Relaxed crystal structures

HfPdCuIn (F-43m), relaxed in r2SCAN+rVV10:
{"group": "F-43m", "cell": {"a": 6.431}, "sites": [["Hf", "4a", 0, 0, 0], ["Pd", "4c", 0.25, 0.25, 0.25], ["Cu", "4d", 0.75, 0.75, 0.75], ["In", "4b", 0.5, 0.5, 0.5]]}

HfPdCuIn (F-43m), relaxed in PBEsol:
{"group": "F-43m", "cell": {"a": 6.419}, "sites": [["Hf", "4a", 0, 0, 0], ["Pd", "4c", 0.25, 0.25, 0.25], ["Cu", "4d", 0.75, 0.75, 0.75], ["In", "4b", 0.5, 0.5, 0.5]]}

Ba3Rh2In2 (Pbcm), relaxed in r2SCAN+rVV10:
{"group": "Pbcm", "cell": {"a": 6.428, "b": 8.862, "c": 14.583}, "sites": [["Ba", "4d", 0.1405, 0.2451, 0.25], ["Ba", "8e", 0.3426, 0.5966, 0.5896], ["Rh", "8e", 0.1276, 0.5309, 0.0882], ["In", "4c", 0.1155, 0.25, 0], ["In", "4d", 0.33, 0.5957, 0.25]]}

Ba3Rh2In2 (C2/m), relaxed in r2SCAN+rVV10:
{"group": "C2/m", "cell": {"a": 12.295, "b": 4.475, "c": 9.229, "beta": 111.7}, "sites": [["Ba", "2c", 0, 0, 0.5], ["Ba", "4i", 0.67, 0, 0.2171], ["Rh", "4i", 0.3098, 0, 0.111], ["In", "4i", 0.9181, 0, 0.0963]]}

LaIrIn4 (Cmcm), relaxed in r2SCAN+rVV10:
{"group": "Cmcm", "cell": {"a": 4.522, "b": 16.927, "c": 7.371}, "sites": [["La", "4c", 0, 0.3746, 0.25], ["Ir", "4c", 0, 0.7261, 0.25], ["In", "4a", 0, 0, 0], ["In", "4c", 0, 0.5696, 0.25], ["In", "8f", 0, 0.1851, 0.0506]]}

Dy3Pd2In3 (P-62m), relaxed in r2SCAN+rVV10:
{"group": "P-62m", "cell": {"a": 7.601, "c": 3.636}, "sites": [["Dy", "3f", 0.4179, 0, 0], ["Pd", "2d", "1/3", "2/3", 0.5], ["In", "3g", 0.7673, 0, 0.5]]}

Dy3Pd2In3 (Cmcm), relaxed in r2SCAN+rVV10:
{"group": "Cmcm", "cell": {"a": 4.536, "b": 10.471, "c": 15.57}, "sites": [["Dy", "8f", 0, 0.429, 0.1116], ["Dy", "4c", 0, 0.159, 0.25], ["Pd", "8f", 0, 0.7091, 0.1123], ["In", "8f", 0, 0.133, 0.0347], ["In", "4c", 0, 0.8678, 0.25]]}
